Relaxed surfaces of V2WS4 (P-1)

Miller indices refer to the conventional cell with roughly a = 6.0 Å, b = 6.6 Å, c = 6.6 Å, alpha = 75.6°, beta = 65.8°, gamma = 90.0°. A slab's termination, or an adsorbate's site, needn't be the most stable one. Unless it was free, the lattice is the bulk crystal's, which may come from another functional.

A (101) slab (24 S, 12 V and 6 W atoms, net moment 6.9 μB), relaxed in r2SCAN:
42
Lattice="6.6755 0 0 1.7268 6.6454 0 0 0 28.4137" pbc="T T F"
S 8.329 6.497 7.371
S 5.015 6.389 7.47
S 1.636 3.008 7.667
S 5.003 3.162 7.809
W 3.199 4.758 8.102
V 6.81 4.757 8.06
V 1.618 0.874 8.951
V 4.964 0.894 8.965
W 1.732 3.717 10.008
V 4.861 3.713 10.12
S 6.645 5.348 10.221
S 3.328 5.479 10.298
S 6.653 1.927 10.475
S 3.28 1.826 10.551
S 1.684 3.75 12.613
S 4.969 3.611 12.664
S 1.625 0.081 12.974
V 6.846 1.885 12.995
S 4.987 0.263 13.124
W 3.174 1.837 13.188
V 3.323 4.671 14.207
V 6.661 4.671 14.207
W 1.746 0.859 15.225
S 6.609 2.433 15.29
V 4.75 0.811 15.418
S 3.295 2.615 15.439
S 1.678 5.73 15.75
S 4.963 5.591 15.801
S 4.943 0.769 17.939
S 1.64 0.87 17.862
S 3.319 3.862 18.115
S 6.677 3.993 18.192
V 1.786 5.628 18.293
W 4.915 5.624 18.405
V 6.632 1.802 19.448
V 3.302 1.821 19.463
W 3.447 4.583 20.312
V 6.513 4.584 20.353
S 1.644 6.18 20.605
S 5.011 6.333 20.747
S 1.632 2.952 20.944
S 4.994 2.845 21.043
